Relaxed structures from a DFT study of Ga on P's site at the perfect screw dislocation in InP (F-43m)

They can include metastable forms and reference structures, such as a clean host or a free molecule. Learned potentials proposed many of the starting structures, and made any amorphous part.

The defect in the perfect supercell (GaIn288P287, charge +2), relaxed in r2SCAN with forces of up to 0.16 eV/Å left:
576
Lattice="21.7031 -20.4618 0 21.7031 20.4618 0 0 0 16.707" pbc="T T T"
P 24.111 -14.496 0
In 19.289 -13.644 -0.002
In 26.521 -13.647 0.003
P 19.287 -11.087 -0.001
P 26.514 -11.089 0.004
In 21.697 -10.233 0.002
In 28.92 -10.242 0.014
P 21.695 -7.675 0.003
P 28.911 -7.685 0.013
In 16.878 -6.82 0
In 24.102 -6.823 0.007
In 31.306 -6.822 0.05
P 16.877 -4.262 0.002
P 24.1 -4.265 0.008
In 12.06 -3.41 -0.001
In 19.286 -3.409 0.005
In 26.504 -3.408 0.018
P 12.059 -0.85 0
P 19.289 -0.851 0.005
P 26.515 -0.853 0.012
P 33.744 -0.872 0.026
In 14.469 0.001 0.002
In 21.699 0.001 0.008
In 28.918 0.008 0.023
P 7.237 2.56 0
P 14.47 2.562 0.003
P 21.703 2.558 0.005
P 28.934 2.56 0.008
In 9.648 3.409 0.002
In 16.881 3.41 0.003
In 24.112 3.412 0.006
In 31.343 3.414 0.007
P 9.645 5.972 0.004
P 16.884 5.973 0.002
P 24.117 5.968 0.001
P 31.35 5.968 0
In 12.056 6.813 0.004
In 19.299 6.818 0
In 26.527 6.822 0.001
P 12.055 9.387 0.011
In 14.47 10.206 0.003
P 14.485 12.815 0.032
P 31.207 -4.271 0.085
In 33.583 -3.448 0.081
In 20.5 -17.05 2.085
P 20.495 -14.495 2.086
P 27.729 -14.496 2.09
In 15.675 -13.642 2.085
In 22.906 -13.643 2.089
P 15.673 -11.086 2.085
P 22.901 -11.087 2.09
P 30.136 -11.087 2.096
In 10.854 -10.231 2.085
In 18.083 -10.231 2.088
In 25.309 -10.236 2.094
P 10.855 -7.675 2.084
P 18.082 -7.674 2.089
P 25.304 -7.679 2.096
P 32.542 -7.678 2.107
In 13.265 -6.82 2.086
In 20.491 -6.821 2.092
In 27.707 -6.825 2.106
In 34.937 -6.805 2.122
P 6.036 -4.264 2.082
P 13.265 -4.262 2.087
P 20.489 -4.263 2.094
P 27.669 -4.269 2.126
P 34.94 -4.252 2.113
In 8.447 -3.41 2.085
In 15.674 -3.409 2.09
In 22.897 -3.409 2.098
In 37.359 -3.399 2.056
P 1.208 -0.852 2.081
P 8.443 -0.852 2.086
P 15.674 -0.85 2.091
P 22.903 -0.853 2.097
P 37.378 -0.851 2.083
P 30.125 -0.845 2.114
In 3.623 0 2.083
In 10.854 0 2.088
In 18.084 0.001 2.093
In 25.31 0.002 2.102
In 32.534 0.007 2.115
In 39.794 0.005 2.082
P 3.617 2.557 2.086
P 10.852 2.56 2.09
P 18.086 2.561 2.091
P 25.319 2.558 2.095
P 32.552 2.56 2.094
P 39.789 2.558 2.083
In 6.029 3.407 2.089
In 13.263 3.409 2.09
In 20.498 3.41 2.092
In 27.726 3.414 2.096
In 34.967 3.406 2.083
P 13.263 5.973 2.092
P 20.501 5.968 2.089
P 27.733 5.969 2.09
P 34.967 5.962 2.083
In 8.435 6.814 2.095
In 15.674 6.818 2.086
In 22.913 6.82 2.089
In 30.143 6.821 2.089
P 15.68 9.389 2.092
P 22.915 9.377 2.083
P 30.147 9.377 2.085
In 10.839 10.223 2.105
In 18.098 10.233 2.08
In 25.327 10.23 2.084
P 18.091 12.793 2.077
P 25.327 12.787 2.081
In 20.51 13.642 2.076
In 27.74 13.64 2.083
P 20.494 16.199 2.066
In 22.915 17.055 2.072
In 30.051 -3.394 2.175
P 38.579 -4.261 4.136
P 21.704 -17.904 4.172
In 24.117 -17.052 4.175
P 16.88 -14.493 4.173
P 24.112 -14.495 4.176
In 19.291 -13.64 4.175
In 26.522 -13.644 4.179
P 12.059 -11.086 4.172
P 19.288 -11.084 4.176
P 26.52 -11.086 4.181
In 14.47 -10.23 4.174
In 21.697 -10.232 4.179
In 28.927 -10.236 4.185
P 14.469 -7.673 4.175
P 21.694 -7.675 4.181
P 28.925 -7.676 4.187
In 9.651 -6.822 4.172
In 16.878 -6.819 4.178
In 24.1 -6.823 4.186
In 31.329 -6.821 4.195
P 9.652 -4.264 4.171
P 16.878 -4.261 4.179
P 24.086 -4.266 4.196
P 31.331 -4.263 4.21
In 4.829 -3.41 4.166
In 12.061 -3.41 4.175
In 19.287 -3.408 4.183
In 26.484 -3.406 4.213
In 33.734 -3.398 4.205
P 4.826 -0.853 4.171
P 12.059 -0.851 4.176
P 26.515 -0.85 4.194
P 40.998 -0.852 4.166
P 19.289 -0.85 4.183
P 33.758 -0.848 4.191
In 0.006 0.003 4.17
In 7.238 -0.002 4.174
In 14.469 0.001 4.178
In 21.699 0.001 4.186
In 28.919 0.013 4.2
In 36.171 0.007 4.173
P 7.235 2.557 4.176
P 14.469 2.561 4.178
P 21.703 2.558 4.181
P 28.934 2.564 4.188
P 36.173 2.559 4.172
In 9.645 3.406 4.179
In 16.879 3.412 4.177
In 24.113 3.411 4.183
In 31.344 3.415 4.185
In 38.586 3.415 4.172
P 9.644 5.966 4.18
P 16.881 5.975 4.175
P 24.117 5.967 4.177
P 31.351 5.969 4.178
In 12.053 6.814 4.182
In 19.295 6.821 4.174
In 26.528 6.821 4.178
In 33.763 6.82 4.172
P 12.055 9.376 4.183
P 19.296 9.38 4.169
P 26.531 9.377 4.173
In 14.463 10.228 4.181
In 21.711 10.23 4.169
In 28.943 10.229 4.174
P 14.472 12.788 4.177
P 21.709 12.788 4.164
P 28.944 12.785 4.171
In 16.885 13.645 4.165
In 24.123 13.641 4.166
P 24.117 16.198 4.16
In 19.294 17.056 4.154
In 37.389 -3.402 6.231
P 18.093 12.788 6.247
P 20.505 16.198 6.236
In 22.92 17.055 6.247
In 20.503 -17.048 6.26
P 20.497 -14.492 6.263
P 27.73 -14.495 6.266
In 15.677 -13.637 6.261
In 22.908 -13.64 6.264
P 15.674 -11.082 6.263
P 22.905 -11.083 6.267
P 30.139 -11.086 6.269
In 10.855 -10.232 6.261
In 18.084 -10.228 6.265
In 25.314 -10.233 6.269
P 10.854 -7.675 6.261
P 18.082 -7.672 6.267
P 25.312 -7.675 6.272
P 32.553 -7.676 6.271
In 13.264 -6.82 6.263
In 20.491 -6.819 6.27
In 27.717 -6.822 6.274
In 34.962 -6.828 6.264
P 6.038 -4.265 6.251
P 13.263 -4.263 6.264
P 20.487 -4.261 6.276
P 27.721 -4.264 6.286
P 34.978 -4.269 6.265
In 8.449 -3.411 6.258
In 15.672 -3.409 6.267
In 22.892 -3.407 6.284
In 30.124 -3.404 6.294
P 1.212 -0.852 6.255
P 8.443 -0.853 6.262
P 22.903 -0.851 6.277
P 30.14 -0.85 6.284
P 15.673 -0.85 6.268
P 37.383 -0.849 6.254
In 3.625 0.001 6.259
In 10.854 -0.001 6.265
In 18.082 0.003 6.269
In 25.311 0.006 6.28
In 32.545 0.011 6.274
In 39.798 0.007 6.254
P 3.619 2.558 6.262
P 10.852 2.558 6.266
P 18.084 2.563 6.267
P 25.318 2.561 6.274
P 32.557 2.562 6.272
P 39.792 2.56 6.258
In 6.03 3.409 6.264
In 13.262 3.407 6.267
In 20.496 3.411 6.267
In 27.727 3.416 6.276
In 34.969 3.418 6.26
P 13.264 5.967 6.268
P 20.499 5.969 6.262
P 27.733 5.97 6.269
P 34.968 5.97 6.262
In 8.437 6.816 6.268
In 15.674 6.817 6.265
In 22.912 6.82 6.263
In 30.145 6.82 6.267
P 15.679 9.378 6.261
P 22.915 9.377 6.256
P 30.147 9.376 6.263
In 10.844 10.224 6.27
In 18.092 10.229 6.256
In 25.327 10.23 6.259
P 25.328 12.787 6.253
In 20.508 13.642 6.25
In 27.74 13.64 6.257
P 21.708 -17.901 8.348
P 16.882 -14.49 8.35
In 9.65 -6.821 8.349
In 31.336 -6.827 8.35
P 9.648 -4.264 8.349
P 38.605 -4.266 8.306
In 4.843 -3.408 8.339
In 33.752 -3.396 8.32
P 4.83 -0.851 8.347
P 41.006 -0.85 8.338
In 0.014 0.005 8.344
In 36.184 0.013 8.339
P 36.177 2.563 8.347
In 38.591 3.418 8.346
P 19.3 9.375 8.34
P 26.529 9.38 8.349
In 14.469 10.223 8.345
In 21.714 10.228 8.344
P 14.481 12.784 8.343
P 21.715 12.785 8.334
P 28.942 12.788 8.347
In 16.895 13.639 8.335
In 24.129 13.641 8.34
P 24.137 16.197 8.326
In 19.317 17.058 8.325
In 24.12 -17.049 8.35
P 24.115 -14.492 8.352
In 19.294 -13.637 8.35
In 26.525 -13.642 8.354
P 12.059 -11.084 8.351
P 19.291 -11.081 8.353
P 26.523 -11.084 8.356
In 14.469 -10.229 8.351
In 21.701 -10.229 8.354
In 28.931 -10.235 8.355
P 14.468 -7.673 8.353
P 21.699 -7.671 8.358
P 28.931 -7.675 8.36
In 16.877 -6.819 8.355
In 24.107 -6.82 8.36
P 16.874 -4.261 8.357
P 24.111 -4.262 8.369
P 31.353 -4.266 8.38
In 12.059 -3.41 8.352
In 19.281 -3.406 8.361
In 26.518 -3.405 8.37
P 12.058 -0.852 8.354
P 26.523 -0.851 8.37
P 19.286 -0.848 8.359
P 33.77 -0.848 8.363
In 7.241 0.001 8.35
In 14.468 0 8.356
In 21.696 0.004 8.362
In 28.928 0.007 8.365
P 7.237 2.559 8.352
P 14.468 2.56 8.357
P 21.701 2.561 8.358
P 28.938 2.559 8.365
In 9.647 3.408 8.354
In 16.879 3.41 8.357
In 24.11 3.415 8.36
In 31.346 3.413 8.358
P 9.646 5.968 8.355
P 16.882 5.972 8.353
P 24.115 5.971 8.354
P 31.352 5.967 8.358
In 12.055 6.814 8.354
In 19.297 6.816 8.35
In 26.526 6.824 8.355
In 33.763 6.823 8.35
P 12.059 9.376 8.354
In 28.941 10.231 8.35
In 20.507 -17.044 10.435
P 20.499 -14.489 10.439
P 27.731 -14.492 10.443
In 15.678 -13.637 10.437
In 22.911 -13.638 10.44
P 15.674 -11.082 10.44
P 22.907 -11.081 10.443
P 30.139 -11.085 10.445
In 10.854 -10.231 10.439
In 18.085 -10.228 10.441
In 25.316 -10.231 10.444
P 10.853 -7.674 10.439
P 18.083 -7.672 10.443
P 25.316 -7.672 10.449
P 32.55 -7.682 10.438
In 13.263 -6.82 10.441
In 20.492 -6.818 10.445
In 27.723 -6.826 10.447
In 34.954 -6.847 10.414
P 6.035 -4.262 10.434
P 13.261 -4.262 10.442
P 20.49 -4.261 10.447
P 35.019 -4.281 10.405
In 8.447 -3.41 10.438
In 15.671 -3.409 10.445
In 30.127 -3.399 10.446
In 37.436 -3.389 10.389
P 8.444 -0.851 10.439
P 22.903 -0.85 10.45
P 1.219 -0.849 10.431
P 15.672 -0.85 10.445
P 37.394 -0.843 10.425
In 3.631 0.005 10.435
In 10.854 0 10.442
In 18.082 0.003 10.447
In 32.544 0.016 10.429
In 39.814 0.012 10.425
P 3.622 2.562 10.438
P 10.853 2.56 10.443
P 18.085 2.563 10.446
P 25.317 2.561 10.448
P 39.796 2.564 10.434
In 6.033 3.411 10.44
In 13.263 3.408 10.445
In 20.496 3.412 10.446
In 27.725 3.417 10.449
In 34.976 3.417 10.435
P 13.264 5.972 10.444
P 20.5 5.97 10.441
P 27.732 5.971 10.444
P 34.969 5.97 10.44
In 8.438 6.816 10.442
In 15.676 6.812 10.443
In 22.912 6.822 10.441
In 30.143 6.822 10.444
P 15.687 9.38 10.43
P 22.914 9.379 10.435
P 30.146 9.378 10.44
In 10.845 10.216 10.436
In 18.106 10.22 10.429
In 25.326 10.233 10.437
P 18.109 12.777 10.412
P 25.327 12.79 10.432
In 20.524 13.638 10.423
In 27.74 13.642 10.435
P 20.552 16.194 10.389
In 22.956 17.058 10.414
P 27.729 -4.266 10.467
In 22.898 -3.407 10.451
P 30.144 -0.85 10.465
In 25.309 0.006 10.453
P 32.562 2.563 10.455
In 33.666 -3.317 12.286
P 38.717 -4.278 12.411
P 21.71 -17.896 12.524
In 24.124 -17.046 12.527
P 16.882 -14.491 12.527
P 24.116 -14.489 12.53
In 19.294 -13.638 12.527
In 26.527 -13.64 12.53
P 12.058 -11.085 12.528
P 19.29 -11.082 12.529
P 26.523 -11.081 12.534
In 14.469 -10.23 12.528
In 21.7 -10.23 12.531
In 28.93 -10.234 12.53
P 14.468 -7.673 12.529
P 21.698 -7.672 12.533
P 28.93 -7.672 12.541
In 9.649 -6.82 12.527
In 16.878 -6.819 12.531
In 24.105 -6.82 12.536
In 31.337 -6.84 12.513
P 9.649 -4.263 12.527
P 16.877 -4.262 12.532
P 24.103 -4.263 12.538
In 4.838 -3.408 12.524
In 12.059 -3.409 12.53
In 19.285 -3.408 12.535
In 26.505 -3.404 12.545
P 4.83 -0.85 12.525
P 12.058 -0.85 12.531
P 19.288 -0.85 12.535
P 26.518 -0.85 12.541
P 41.016 -0.843 12.514
In 0.026 0.014 12.519
In 7.242 0.001 12.528
In 14.468 0.001 12.533
In 21.697 0.003 12.537
In 28.92 0.011 12.546
In 36.217 0.017 12.518
P 7.238 2.561 12.53
P 14.469 2.562 12.534
P 21.702 2.56 12.534
P 28.933 2.562 12.538
P 36.177 2.565 12.527
In 9.649 3.409 12.531
In 16.88 3.41 12.535
In 24.111 3.413 12.536
In 31.342 3.414 12.541
In 38.593 3.419 12.522
P 9.646 5.973 12.532
P 16.883 5.974 12.532
P 24.116 5.97 12.53
P 31.35 5.967 12.532
In 12.057 6.814 12.533
In 19.299 6.818 12.53
In 26.526 6.823 12.531
In 33.762 6.821 12.528
P 12.058 9.388 12.534
P 19.3 9.377 12.524
P 26.529 9.38 12.526
In 14.48 10.193 12.522
In 21.715 10.23 12.524
In 28.941 10.232 12.527
P 14.505 12.794 12.495
P 21.716 12.788 12.517
P 28.941 12.789 12.525
In 16.942 13.631 12.507
In 24.13 13.644 12.521
P 24.127 16.201 12.518
In 19.407 17.07 12.479
P 31.348 -4.272 12.581
P 33.782 -0.821 12.567
In 37.524 -3.427 14.441
In 20.505 -17.049 14.614
P 20.495 -14.494 14.616
P 27.732 -14.49 14.62
In 15.675 -13.641 14.616
In 22.908 -13.642 14.618
P 15.673 -11.085 14.616
P 22.903 -11.084 14.62
P 30.131 -11.078 14.625
In 10.853 -10.231 14.616
In 18.084 -10.231 14.618
In 25.312 -10.234 14.623
P 10.853 -7.674 14.615
P 18.082 -7.674 14.619
P 25.311 -7.675 14.625
P 32.517 -7.658 14.639
In 34.97 -7.09 14.607
In 13.264 -6.82 14.617
In 20.491 -6.82 14.622
In 27.715 -6.822 14.63
P 6.036 -4.262 14.613
P 13.263 -4.262 14.618
P 20.49 -4.263 14.623
P 27.71 -4.265 14.63
In 8.447 -3.409 14.616
In 15.673 -3.409 14.621
In 22.897 -3.409 14.627
P 8.444 -0.851 14.617
P 22.903 -0.852 14.626
P 37.39 -0.866 14.607
P 1.215 -0.849 14.611
P 15.674 -0.85 14.621
P 30.128 -0.845 14.635
In 3.63 0.004 14.614
In 10.855 0.001 14.619
In 18.084 0.002 14.623
In 25.31 0.004 14.63
In 39.818 0.005 14.605
P 3.621 2.561 14.616
P 10.853 2.562 14.62
P 18.086 2.561 14.622
P 25.317 2.56 14.624
P 32.555 2.556 14.625
P 39.789 2.559 14.611
In 6.034 3.411 14.618
In 13.264 3.409 14.622
In 20.498 3.41 14.623
In 27.725 3.415 14.627
In 34.968 3.411 14.619
P 13.265 5.975 14.622
P 20.501 5.969 14.619
P 27.732 5.97 14.62
P 34.967 5.964 14.616
In 8.441 6.815 14.621
In 15.678 6.814 14.621
In 22.913 6.821 14.619
In 30.142 6.823 14.619
P 15.683 9.388 14.62
P 22.915 9.378 14.614
P 30.145 9.378 14.615
In 10.842 10.199 14.627
In 18.106 10.225 14.613
In 25.327 10.232 14.614
P 18.106 12.786 14.608
P 25.327 12.789 14.611
In 20.525 13.642 14.606
In 27.74 13.642 14.613
P 20.518 16.2 14.603
In 22.935 17.057 14.61
In 30.103 -3.392 14.665
In 32.53 0.006 14.665
Ga 35.019 -4.187 14.757
P 21.703 -17.904 16.703
In 24.118 -17.052 16.705
P 16.877 -14.501 16.703
P 12.059 -11.086 16.703
In 14.469 -10.231 16.705
P 14.468 -7.674 16.705
In 9.65 -6.821 16.703
P 9.65 -4.263 16.704
P 38.564 -4.249 16.658
In 4.836 -3.409 16.702
P 4.828 -0.851 16.703
P 40.998 -0.85 16.699
In 0.013 0.003 16.699
In 7.241 0.001 16.705
In 36.165 -0.023 16.705
P 36.169 2.536 16.7
In 38.582 3.405 16.703
In 33.761 6.821 16.705
P 19.3 9.378 16.703
P 26.53 9.378 16.703
In 21.715 10.23 16.702
In 28.942 10.231 16.704
P 21.713 12.788 16.698
P 28.942 12.788 16.702
In 24.127 13.641 16.7
In 16.919 13.657 16.689
P 24.125 16.198 16.699
In 19.305 17.061 16.68
